Relaxed structures from a DFT study of Si on Zr's site in HfZrO4 (P-1)

They can include metastable forms and reference structures, such as a clean host or a free molecule. Learned potentials proposed many of the starting structures, and made any amorphous part.

A periodic cell (Hf24O96SiZr23, charge +1, atomic moments summing to 0.9 μB), relaxed in r2SCAN:
144
Lattice="4.2063 -10.4216 -5.2528 -4.2767 -10.3946 5.2606 -6.9153 -0.0147 -10.4522" pbc="T T T"
Zr -3.572 -10.687 -14.159
O -2.242 -9.223 -12.698
O -4.358 -11.332 -12.296
O -4.311 -6.104 -12.274
Si -0.708 -10.128 -12.146
Hf -3.102 -12.742 -11.613
Hf -3.129 -7.619 -11.565
O -4.824 -13.867 -11.286
O -4.855 -8.69 -11.251
O -1.562 -11.112 -10.886
O -6.721 -16.898 -10.563
O -6.705 -11.696 -10.572
O -6.7 -6.5 -10.56
O -6.684 -1.293 -10.597
O -2.022 -14.228 -10.34
O -2.271 -8.928 -10.107
O -3.805 -12.148 -9.704
O -3.882 -6.96 -9.657
O -3.912 -17.367 -9.642
Hf -5.581 -13.22 -9.399
Hf -5.625 -8.036 -9.359
Hf -5.584 -2.844 -9.387
Hf -5.601 -18.447 -9.314
Hf -0.473 -8.047 -9.346
Zr -7.86 -15.834 -8.931
Zr -2.717 -15.822 -8.942
Zr -7.841 -10.648 -8.926
Zr -2.726 -10.616 -8.931
Zr -7.821 -5.435 -8.924
Zr -2.676 -5.429 -8.945
O -4.436 -14.732 -8.663
O -4.411 -4.346 -8.663
O -4.456 -9.542 -8.626
O 0.721 -9.513 -8.638
O -6.314 -17.028 -7.958
O -6.238 -11.779 -7.965
O -1.143 -11.792 -8.045
O -1.116 -6.576 -7.966
O -6.245 -1.433 -8.023
O -6.234 -6.574 -7.945
O -6.744 -14.276 -7.723
O -1.617 -14.295 -7.708
O -6.751 -9.063 -7.702
O -1.593 -9.072 -7.683
O -6.723 -3.884 -7.71
O -3.491 -16.553 -7.061
O 1.683 -11.332 -7.07
O -8.557 -11.301 -7.019
O -3.435 -11.305 -7.027
O -8.556 -6.108 -7.009
O -3.415 -6.083 -7.023
Zr -5.185 -15.395 -6.736
Zr -5.165 -10.192 -6.725
Zr -0.012 -10.196 -6.742
Zr -5.142 -4.976 -6.745
Hf -2.325 -18.038 -6.332
Hf -7.387 -12.811 -6.313
Hf -2.271 -12.815 -6.324
Hf -7.375 -7.593 -6.293
Hf -2.251 -7.593 -6.3
O -4.2 -19.251 -6.024
O -9.103 -13.884 -6.027
O -3.976 -13.907 -6.019
O -3.97 -8.674 -6.012
O 1.199 -8.717 -6.01
O -3.954 -3.444 -6.028
O -9.059 -8.716 -5.942
O -0.757 -16.929 -5.359
O -0.711 -11.709 -5.373
O -5.849 -16.869 -5.339
O -5.82 -11.694 -5.334
O -0.675 -6.486 -5.344
O -5.821 -6.441 -5.322
O -1.168 -14.356 -5.103
O -6.304 -14.325 -5.098
O -6.291 -9.123 -5.08
O -1.143 -9.136 -5.095
O -1.158 -3.913 -5.13
O -3.08 -17.375 -4.481
O 2.109 -12.127 -4.462
O 2.124 -6.919 -4.458
O -3.033 -12.151 -4.423
O -8.148 -12.142 -4.417
O -3.005 -6.935 -4.412
O -2.98 -1.716 -4.439
Hf -4.744 -13.23 -4.127
Hf 0.401 -13.233 -4.15
Hf -4.716 -8.017 -4.118
Hf 0.433 -8.036 -4.137
Hf -4.622 -2.86 -4.087
Zr -1.852 -15.855 -3.709
Zr -6.954 -10.638 -3.702
Zr -1.83 -10.64 -3.711
Zr -1.772 -5.437 -3.71
O -3.577 -14.749 -3.424
O 1.579 -14.73 -3.437
O -3.567 -9.532 -3.411
O 1.65 -9.482 -3.393
O -3.516 -4.335 -3.402
O -8.69 -9.569 -3.267
O -0.26 -16.969 -2.737
O -5.451 -11.753 -2.702
O -0.246 -11.764 -2.748
O -5.367 -6.572 -2.701
O -0.214 -6.568 -2.731
O -0.741 -14.266 -2.496
O -5.877 -14.24 -2.474
O -5.881 -9.064 -2.46
O -0.719 -9.06 -2.492
O -0.705 -3.855 -2.51
O -0.738 -19.468 -2.449
O -2.583 -16.526 -1.813
O -2.559 -11.295 -1.798
O -7.829 -11.211 -1.762
O -2.524 -6.093 -1.794
Zr -4.298 -15.376 -1.496
Zr 0.866 -15.373 -1.519
Zr -4.268 -10.175 -1.489
Zr 0.865 -10.173 -1.526
Zr -4.251 -5.005 -1.471
Zr 0.887 -4.987 -1.532
Hf -1.379 -17.987 -1.059
Hf -1.367 -12.794 -1.088
Hf -6.551 -12.742 -1.07
Hf -1.355 -7.594 -1.077
Hf -1.335 -2.392 -1.093
O -3.081 -13.883 -0.794
O -3.077 -8.674 -0.778
O -3.055 -3.478 -0.787
O -4.947 -11.673 -0.105
O -0.241 -14.313 0.117
O -0.266 -9.125 0.127
O -0.242 -3.927 0.109
O -0.263 -19.515 0.228
O -5.413 -9.117 0.152
O -2.129 -12.132 0.8
O -2.12 -6.927 0.81
Hf -3.849 -13.213 1.097
Hf -3.824 -8.014 1.12
Zr -6.05 -10.616 1.56
O -2.673 -14.718 1.808
O -2.648 -9.511 1.835
O -4.475 -11.754 2.513
Zr -3.359 -10.177 3.754

A periodic cell (Hf24O96SiZr23, charge +3, atomic moments summing to 0.9 μB), relaxed in r2SCAN:
144
Lattice="4.2063 -10.4216 -5.2528 -4.2767 -10.3946 5.2606 -6.9153 -0.0147 -10.4522" pbc="T T T"
Zr -3.599 -10.716 -14.189
O -2.098 -9.202 -12.831
O -4.352 -11.323 -12.291
O -4.338 -6.109 -12.261
Si -1.096 -9.957 -11.652
Hf -3.136 -12.795 -11.616
Hf -3.159 -7.578 -11.514
O -4.847 -13.905 -11.28
O -4.807 -8.726 -11.239
O -1.593 -11.382 -10.794
O -6.711 -11.715 -10.571
O -6.706 -6.523 -10.554
O -6.735 -1.349 -10.605
O -6.703 -16.933 -10.545
O -2.018 -9.086 -10.34
O -3.845 -12.174 -9.687
O -3.883 -6.956 -9.66
Hf -5.604 -13.23 -9.391
Hf -5.611 -8.041 -9.373
Hf -5.61 -2.879 -9.377
Hf -5.715 -18.306 -9.345
Hf -0.485 -8.014 -9.312
Zr -2.726 -10.635 -8.954
Zr -7.902 -15.817 -8.916
Zr -2.728 -15.825 -8.927
Zr -7.835 -10.641 -8.915
Zr -7.832 -5.461 -8.926
Zr -2.687 -5.439 -8.933
O -4.461 -14.766 -8.662
O -4.425 -9.537 -8.651
O -4.419 -4.368 -8.665
O 0.704 -9.513 -8.648
O -6.344 -1.503 -8.054
O -6.25 -11.775 -7.954
O -1.142 -11.792 -8.042
O -6.347 -17.003 -7.914
O -6.206 -6.568 -7.937
O -1.105 -6.588 -7.946
O -6.757 -14.272 -7.71
O -1.641 -14.3 -7.726
O -1.617 -9.071 -7.718
O -6.726 -9.047 -7.714
O -6.739 -3.936 -7.704
O 1.649 -11.373 -7.115
O -3.488 -16.55 -7.044
O -8.573 -11.324 -7.001
O -3.429 -11.311 -7.04
O -8.582 -6.203 -7.004
O -3.396 -6.072 -7.006
Zr -5.136 -10.201 -6.756
Zr -0.039 -10.214 -6.758
Zr -5.117 -4.959 -6.752
Zr -5.184 -15.392 -6.723
Hf -2.298 -18.036 -6.333
Hf -7.404 -12.836 -6.298
Hf -2.276 -12.825 -6.324
Hf -2.243 -7.606 -6.298
Hf -7.242 -7.541 -6.32
O -4.096 -19.262 -6.055
O -3.952 -3.365 -6.115
O -9.12 -13.891 -6.017
O -3.997 -13.894 -6.01
O -3.968 -8.667 -6.024
O 1.178 -8.731 -6.022
O -8.962 -8.802 -5.913
O -0.742 -16.929 -5.361
O -0.728 -11.719 -5.367
O -5.838 -16.884 -5.312
O -5.836 -11.679 -5.316
O -0.676 -6.483 -5.332
O -5.805 -6.438 -5.316
O -1.188 -14.362 -5.115
O -6.31 -14.332 -5.085
O -6.264 -9.119 -5.122
O -1.155 -9.143 -5.105
O -1.154 -3.915 -5.132
O -6.218 -3.842 -5.101
O -8.887 -9.656 -4.697
O -3.031 -1.626 -4.583
O -3.067 -17.392 -4.476
O 2.065 -12.127 -4.477
O 2.125 -6.924 -4.469
O -3.062 -12.146 -4.421
O -8.114 -7.02 -4.364
O -3.003 -6.951 -4.405
O -8.138 -12.195 -4.34
Hf -4.746 -13.245 -4.119
Hf 0.378 -13.25 -4.146
Hf -4.7 -8.024 -4.12
Hf 0.425 -8.042 -4.137
Hf -4.658 -2.808 -4.149
Zr -6.968 -10.6 -3.818
Zr -1.84 -15.868 -3.724
Zr -1.837 -10.65 -3.712
Zr -1.794 -5.453 -3.691
O -3.563 -14.758 -3.433
O 1.578 -14.746 -3.424
O -3.598 -9.554 -3.406
O 1.653 -9.476 -3.391
O -3.518 -4.283 -3.444
O -0.258 -16.997 -2.727
O -0.26 -11.772 -2.742
O -5.368 -6.591 -2.704
O -0.222 -6.577 -2.722
O -5.623 -11.764 -2.646
O -0.757 -19.503 -2.475
O -5.832 -14.294 -2.475
O -0.745 -14.279 -2.5
O -5.958 -9.09 -2.503
O -0.728 -9.074 -2.501
O -0.718 -3.858 -2.517
O -8.367 -10.694 -2.121
O -2.572 -16.549 -1.827
O -2.594 -11.329 -1.81
O -2.546 -6.105 -1.811
Zr -4.247 -15.424 -1.502
Zr 0.853 -15.388 -1.532
Zr -4.288 -10.195 -1.496
Zr 0.861 -10.188 -1.528
Zr -4.27 -5.002 -1.497
Zr 0.853 -4.997 -1.514
Hf -1.399 -18.04 -1.075
Hf -1.371 -12.801 -1.089
Hf -1.367 -7.612 -1.079
Hf -1.381 -2.426 -1.099
Hf -6.412 -12.911 -1.006
O -3.082 -13.899 -0.774
O -3.079 -8.714 -0.772
O -3.075 -3.508 -0.776
O -4.914 -11.696 -0.085
O -0.266 -14.345 0.114
O -5.416 -9.131 0.125
O -0.252 -9.136 0.117
O -0.269 -3.959 0.109
O -0.292 -19.509 0.16
O -2.124 -12.124 0.811
O -2.13 -6.939 0.796
Hf -3.818 -13.205 1.114
Hf -3.821 -8.033 1.122
Zr -6.075 -10.609 1.542
O -2.682 -14.719 1.829
O -2.623 -9.483 1.904
O -4.478 -11.752 2.521
Zr -3.419 -10.29 3.749

A periodic cell (Hf12O48SiZr11), relaxed in r2SCAN:
72
Lattice="-6.0065 5.1987 -5.2178 -6.0416 -5.2094 -5.2139 -3.3502 0.0228 10.493" pbc="T T T"
O -8.704 -0.863 -7.014
Si -10.077 0.241 -6.851
Hf -7.43 -2.365 -6.301
Hf -7.43 2.744 -6.33
O -9.262 1.53 -6.018
O -10.921 -0.833 -5.626
O -6.293 1.241 -5.107
O -6.281 -3.941 -5.002
O -8.176 3.442 -4.491
O -8.153 -1.724 -4.438
Hf -9.799 -2.856 -4.075
Hf -9.867 2.344 -4.069
Zr -6.937 -0.258 -3.676
Zr -12.058 -0.139 -3.721
Zr -6.911 4.89 -3.708
O -8.639 0.884 -3.373
O -10.512 -1.365 -2.792
O -5.387 3.749 -2.835
O -5.381 -1.453 -2.715
O -5.829 1.293 -2.468
O -10.922 1.318 -2.363
O -5.61 -4.05 -2.222
O -7.706 4.249 -1.855
O -7.673 -0.956 -1.807
O -2.58 -0.962 -1.832
O -12.823 -0.904 -1.803
Zr -9.322 0.219 -1.458
Zr -4.261 0.222 -1.499
Zr -14.532 0.205 -1.449
Hf -6.401 2.895 -1.118
Hf -6.446 -2.452 -1.019
O -8.127 1.733 -0.761
O -3.043 1.702 -0.776
O -8.187 -3.521 -0.738
O -10.081 -1.294 -0.119
O -4.947 -1.202 -0.097
O -10.466 1.281 0.203
O -5.354 1.4 0.15
O -5.585 -3.647 0.435
O -12.401 -1.724 0.811
O -7.345 -1.628 0.796
O -7.154 3.528 0.758
Hf -8.974 -2.816 1.117
Hf -8.887 2.408 1.105
Zr -11.181 -0.229 1.537
Zr -6.062 -0.212 1.535
O -7.822 -4.293 1.883
O -7.752 0.928 1.87
O -2.588 0.913 1.855
O -12.912 0.817 1.999
O -9.685 -1.351 2.539
O -4.495 -1.363 2.516
O -9.593 3.832 2.519
O -10.123 -3.854 2.831
O -10.099 1.332 2.787
O -4.927 1.335 2.771
O -6.811 -0.935 3.435
Zr -3.369 0.213 3.745
Zr -8.509 0.218 3.757
Hf -5.604 2.835 4.127
Hf -5.604 -2.404 4.187
O -7.292 1.706 4.45
O -7.278 -3.55 4.553
O -4.035 -1.284 5.133
O -9.205 3.89 5.09
O -9.163 -1.297 5.154
O -4.491 1.279 5.387
O -6.354 -1.761 6.08
Hf -8.055 2.36 6.327
Hf -8.049 -2.859 6.422
Zr -5.152 -0.228 6.778
O -6.878 0.875 7.07

A periodic cell (Hf24O96SiZr23), relaxed in r2SCAN:
144
Lattice="4.2063 -10.4216 -5.2528 -4.2767 -10.3946 5.2606 -6.9153 -0.0147 -10.4522" pbc="T T T"
Zr -3.579 -10.693 -14.167
O -2.243 -9.252 -12.704
O -4.362 -11.336 -12.303
O -4.309 -6.128 -12.289
Si -0.71 -10.166 -12.121
Hf -3.08 -12.727 -11.615
Hf -3.094 -7.658 -11.511
O -4.824 -13.869 -11.285
O -4.842 -8.705 -11.241
O -1.546 -11.239 -10.897
O -6.722 -16.903 -10.557
O -6.709 -11.695 -10.578
O -6.723 -6.5 -10.569
O -6.695 -1.295 -10.615
O -2.03 -14.251 -10.348
O -2.233 -8.871 -10.068
O -3.809 -12.126 -9.714
O -3.968 -6.859 -9.687
O -3.915 -17.386 -9.634
Hf -5.565 -13.215 -9.409
Hf -5.614 -8.019 -9.366
Hf -5.588 -2.848 -9.396
Hf -5.604 -18.474 -9.294
Hf -0.517 -8.064 -9.345
Zr -2.692 -10.555 -9
Zr -2.705 -5.439 -8.953
Zr -7.852 -15.852 -8.921
Zr -2.723 -15.833 -8.946
Zr -7.838 -10.644 -8.932
Zr -7.827 -5.437 -8.923
O -4.439 -14.737 -8.668
O -4.464 -9.53 -8.64
O 0.713 -9.527 -8.641
O -4.404 -4.304 -8.635
O -1.141 -11.778 -8.058
O -6.266 -1.445 -8.056
O -6.242 -11.78 -7.973
O -1.136 -6.578 -7.961
O -6.302 -17.048 -7.943
O -6.249 -6.572 -7.943
O -6.743 -14.281 -7.724
O -1.629 -14.288 -7.719
O -6.761 -9.065 -7.7
O -6.731 -3.89 -7.712
O -1.576 -9.085 -7.646
O -3.493 -16.553 -7.06
O -3.431 -11.292 -7.051
O 1.686 -11.34 -7.074
O -8.565 -11.308 -7.031
O -8.567 -6.116 -7.006
O -3.431 -6.097 -7.029
Zr -5.19 -15.396 -6.735
Zr -5.153 -10.194 -6.746
Zr -0.012 -10.201 -6.74
Zr -5.15 -4.976 -6.746
Hf -2.351 -18.056 -6.325
Hf -7.387 -12.81 -6.321
Hf -2.284 -12.796 -6.349
Hf -7.383 -7.603 -6.293
Hf -2.252 -7.597 -6.302
O -4.17 -19.281 -6.032
O -9.099 -13.895 -6.031
O -3.982 -13.901 -6.029
O -3.971 -8.675 -6.012
O 1.2 -8.719 -6.01
O -3.946 -3.463 -6.023
O -9.063 -8.731 -5.935
O -0.76 -16.936 -5.364
O -0.716 -11.714 -5.379
O -5.844 -16.847 -5.328
O -5.82 -11.696 -5.345
O -5.828 -6.453 -5.324
O -0.681 -6.488 -5.345
O -1.176 -14.362 -5.11
O -6.312 -14.318 -5.099
O -6.291 -9.128 -5.082
O -1.141 -9.139 -5.081
O -1.156 -3.92 -5.13
O -3.088 -17.379 -4.488
O 2.099 -12.134 -4.47
O 2.118 -6.92 -4.467
O -8.156 -12.134 -4.436
O -3.038 -12.147 -4.435
O -3.011 -6.936 -4.412
O -2.979 -1.725 -4.444
Hf 0.392 -13.241 -4.155
Hf -4.747 -13.233 -4.133
Hf -4.723 -8.021 -4.119
Hf 0.429 -8.037 -4.136
Hf -4.646 -2.841 -4.108
Zr -1.863 -15.868 -3.721
Zr -6.954 -10.644 -3.709
Zr -1.832 -10.643 -3.713
Zr -1.786 -5.433 -3.709
O -3.581 -14.751 -3.43
O 1.573 -14.733 -3.436
O -3.564 -9.532 -3.413
O 1.642 -9.483 -3.394
O -3.528 -4.323 -3.407
O -8.688 -9.592 -3.258
O -0.249 -11.768 -2.753
O -0.267 -16.973 -2.738
O -5.445 -11.756 -2.712
O -5.374 -6.574 -2.706
O -0.224 -6.571 -2.736
O -0.742 -19.471 -2.452
O -0.745 -14.269 -2.498
O -5.875 -14.24 -2.475
O -5.878 -9.068 -2.465
O -0.721 -9.063 -2.488
O -0.701 -3.864 -2.512
O -2.59 -16.53 -1.819
O -2.561 -11.301 -1.802
O -7.817 -11.236 -1.771
O -2.537 -6.094 -1.798
Zr -4.305 -15.383 -1.504
Zr 0.863 -15.371 -1.513
Zr -4.274 -10.18 -1.493
Zr 0.866 -10.173 -1.524
Zr -4.267 -5.004 -1.481
Zr 0.903 -5.006 -1.537
Hf -1.381 -17.987 -1.06
Hf -6.551 -12.754 -1.075
Hf -1.368 -12.8 -1.089
Hf -1.364 -7.595 -1.079
Hf -1.337 -2.402 -1.1
O -3.085 -13.888 -0.798
O -3.082 -8.68 -0.78
O -3.059 -3.486 -0.79
O -4.947 -11.68 -0.113
O -0.243 -14.314 0.117
O -5.414 -9.126 0.149
O -0.268 -9.12 0.123
O -0.242 -3.932 0.107
O -0.269 -19.518 0.225
O -2.13 -12.133 0.796
O -2.131 -6.928 0.809
Hf -3.846 -13.221 1.095
Hf -3.833 -8.015 1.116
Zr -6.062 -10.621 1.554
O -2.667 -14.725 1.804
O -2.652 -9.513 1.829
O -4.478 -11.761 2.502
Zr -3.364 -10.182 3.746

A periodic cell (Hf24O96SiZr23, charge +2), relaxed in r2SCAN:
144
Lattice="4.2063 -10.4216 -5.2528 -4.2767 -10.3946 5.2606 -6.9153 -0.0147 -10.4522" pbc="T T T"
Zr -3.629 -10.586 -14.181
O -2.75 -8.973 -13.098
O -4.318 -11.318 -12.291
O -4.313 -6.091 -12.284
Si -0.825 -10.727 -12.217
Hf -3.171 -12.808 -11.564
Hf -3.152 -7.59 -11.635
O -4.862 -13.906 -11.253
O -0.831 -9.191 -11.27
O -4.856 -8.692 -11.269
O -1.54 -11.561 -10.771
O -6.731 -16.931 -10.554
O -6.695 -11.708 -10.567
O -6.694 -6.5 -10.567
O -6.679 -1.294 -10.539
O -1.994 -9.071 -10.339
O -3.847 -12.194 -9.658
O -3.864 -6.97 -9.669
O -3.923 -17.423 -9.604
Hf -5.62 -13.254 -9.362
Hf -5.595 -8.026 -9.368
Hf -5.58 -2.83 -9.405
Hf -5.683 -18.488 -9.293
Hf -0.493 -7.951 -9.261
Zr -2.713 -5.433 -8.955
Zr -2.742 -15.863 -8.946
Zr -7.864 -15.846 -8.939
Zr -2.712 -10.692 -8.929
Zr -7.824 -10.644 -8.923
Zr -7.827 -5.442 -8.93
O -4.39 -9.539 -8.668
O 0.674 -9.524 -8.722
O -4.424 -4.336 -8.668
O -4.435 -14.755 -8.645
O -6.232 -11.774 -7.958
O -1.13 -11.788 -8.017
O -6.241 -6.551 -7.952
O -6.257 -16.951 -7.943
O -1.107 -6.559 -7.94
O -6.09 -1.267 -7.911
O -6.746 -14.264 -7.716
O -1.625 -14.283 -7.731
O -6.714 -9.061 -7.701
O -1.629 -9.049 -7.733
O -6.723 -3.792 -7.743
O 1.694 -11.279 -7.054
O -3.467 -16.611 -7.04
O -8.559 -11.32 -7.022
O -3.426 -11.314 -7.042
O -8.559 -6.123 -6.998
O -3.425 -6.087 -7.032
Zr -0.035 -10.194 -6.76
Zr -5.157 -4.99 -6.752
Zr -5.173 -15.415 -6.731
Zr -5.157 -10.201 -6.737
Hf -7.378 -12.804 -6.306
Hf -2.263 -12.83 -6.313
Hf -7.399 -7.62 -6.269
Hf -2.265 -7.594 -6.293
O 1.147 -8.672 -6.074
O -9.102 -13.883 -5.993
O -3.971 -13.91 -6.017
O -3.977 -8.679 -6.02
O -3.939 -3.481 -6.036
O -9.043 -8.787 -5.876
O -0.678 -16.871 -5.352
O -0.707 -11.693 -5.364
O -5.811 -16.919 -5.314
O -5.822 -11.697 -5.328
O -5.834 -6.488 -5.324
O -0.686 -6.474 -5.345
O -6.307 -14.346 -5.098
O -1.163 -14.339 -5.113
O -6.294 -9.152 -5.068
O -1.172 -9.132 -5.118
O -6.26 -3.906 -5.111
O -1.134 -3.912 -5.119
O -3.051 -17.434 -4.541
O 2.119 -6.944 -4.465
O -3.034 -12.152 -4.418
O 2.119 -12.153 -4.441
O -8.149 -12.118 -4.394
O -3.008 -6.939 -4.415
O -2.97 -1.751 -4.415
Hf 0.399 -8.018 -4.162
Hf -4.747 -13.229 -4.135
Hf 0.411 -13.222 -4.141
Hf -4.711 -8.027 -4.138
Hf -4.673 -2.837 -4.147
Zr -1.842 -15.825 -3.701
Zr -6.97 -10.613 -3.68
Zr -1.826 -10.636 -3.712
Zr -1.783 -5.429 -3.707
O 1.519 -9.569 -3.483
O -3.575 -14.761 -3.436
O 1.57 -14.742 -3.428
O -3.582 -9.545 -3.415
O -3.513 -4.307 -3.426
O -8.812 -9.65 -3.09
O -0.262 -16.976 -2.737
O -0.254 -11.779 -2.732
O -5.461 -11.744 -2.699
O -0.213 -6.563 -2.734
O -5.303 -6.544 -2.706
O -0.748 -19.469 -2.514
O -0.752 -14.282 -2.496
O -5.855 -14.25 -2.469
O -0.739 -9.057 -2.489
O -5.906 -9.032 -2.453
O -0.701 -3.844 -2.504
O -2.585 -16.522 -1.837
O -2.557 -11.294 -1.794
O -2.512 -6.07 -1.792
O -7.767 -11.301 -1.701
Zr -4.276 -15.372 -1.488
Zr 0.845 -15.409 -1.516
Zr -4.261 -10.19 -1.496
Zr 0.86 -10.186 -1.527
Zr 0.868 -4.981 -1.53
Zr -4.209 -4.928 -1.51
Hf -1.388 -18.013 -1.088
Hf -1.365 -12.795 -1.084
Hf -1.351 -7.592 -1.081
Hf -6.298 -7.498 -1.102
Hf -1.333 -2.371 -1.077
Hf -6.492 -12.82 -1.032
O -3.083 -13.872 -0.79
O -3.09 -8.663 -0.783
O -3.049 -3.437 -0.795
O -4.934 -11.669 -0.09
O -0.305 -19.542 0.065
O -0.271 -14.334 0.118
O -5.419 -9.095 0.122
O -0.257 -9.127 0.123
O -0.242 -3.927 0.103
O -2.12 -12.123 0.805
O -2.105 -6.931 0.815
Hf -3.831 -13.201 1.118
Hf -3.799 -8.026 1.129
Zr -6.069 -10.609 1.548
O -2.668 -14.715 1.815
O -2.617 -9.492 1.856
O -4.476 -11.749 2.533
Zr -3.372 -10.192 3.736

A periodic cell (Hf12O48SiZr11, charge +2), relaxed in r2SCAN:
72
Lattice="-6.0065 5.1987 -5.2178 -6.0416 -5.2094 -5.2139 -3.3502 0.0228 10.493" pbc="T T T"
O -11.232 1.117 -7.526
O -8.935 -0.568 -7.24
Si -10.141 0.283 -6.488
Hf -7.413 2.73 -6.262
Hf -7.352 -2.456 -6.23
O -9.19 1.563 -5.901
O -10.882 -0.897 -5.487
O -6.284 1.223 -5.065
O -6.301 -3.885 -5.026
O -11.491 1.465 -4.85
O -8.17 -1.619 -4.505
O -8.169 3.479 -4.42
Hf -9.782 -2.795 -4.043
Hf -4.751 -2.731 -4.036
Hf -9.853 2.387 -3.994
Zr -6.897 4.874 -3.66
Zr -6.952 -0.217 -3.604
Zr -12.061 -0.142 -3.631
O -8.621 0.926 -3.3
O -5.478 3.661 -2.794
O -10.494 -1.332 -2.717
O -5.414 -1.454 -2.607
O -5.821 1.243 -2.387
O -10.917 1.381 -2.338
O -7.709 -0.974 -1.765
O -2.552 -0.96 -1.763
O -7.665 4.305 -1.785
O -12.803 -0.916 -1.724
Zr -14.543 0.094 -1.388
Zr -9.332 0.225 -1.416
Zr -4.234 0.224 -1.429
Hf -6.416 2.86 -1.067
Hf -6.449 -2.382 -0.903
O -3.042 1.767 -0.776
O -8.12 1.741 -0.708
O -8.115 -3.523 -0.629
O -10.057 -1.279 -0.035
O -4.924 -1.196 -0.002
O -10.444 1.299 0.224
O -5.321 1.407 0.217
O -13.112 0.71 0.598
O -7.146 3.539 0.826
O -12.345 -1.82 0.901
O -7.303 -1.618 0.855
Hf -8.956 -2.818 1.201
Hf -8.857 2.407 1.166
Zr -11.18 -0.227 1.522
Zr -6.023 -0.173 1.614
O -7.744 0.914 1.934
O -2.511 1.018 1.921
O -7.752 -4.224 2.025
O -9.744 -1.365 2.635
O -4.438 -1.309 2.6
O -9.551 3.835 2.593
O -10.124 1.331 2.806
O -4.897 1.351 2.825
O -10.103 -3.899 2.865
O -6.81 -0.99 3.507
Zr -8.503 0.223 3.802
Zr -3.31 0.27 3.798
Hf -5.451 -2.322 4.233
Hf -5.585 2.805 4.205
O -7.284 1.689 4.492
O -7.167 -3.597 4.613
O -9.096 -1.316 5.242
O -3.989 -1.248 5.209
O -9.202 3.857 5.16
O -4.446 1.288 5.443
O -6.309 -1.835 6.171
Hf -8.036 2.334 6.397
Zr -5.137 -0.217 6.852
O -6.891 0.809 7.112
